Relaxed crystal structures

Ba3Ta4O12 (Im-3m), relaxed in r2SCANh:
{"group": "Im-3m", "cell": {"a": 8.072}, "sites": [["Ba", "6b", 0, 0.5, 0.5], ["Ta", "8c", 0.25, 0.25, 0.25], ["O", "24h", 0, 0.2537, 0.2537]]}

Ba3Ta4O12 (P-6m2), relaxed in r2SCAN:
{"group": "P-6m2", "cell": {"a": 5.924, "c": 9.505}, "sites": [["Ba", "1c", "1/3", "2/3", 0], ["Ba", "2g", 0, 0, 0.2894], ["Ta", "2i", "2/3", "1/3", 0.1492], ["Ta", "2h", "1/3", "2/3", 0.3711], ["O", "3j", 0.8114, 0.1886, 0], ["O", "3k", 0.1759, 0.8241, 0.5], ["O", "6n", 0.4991, 0.5009, 0.2457]]}
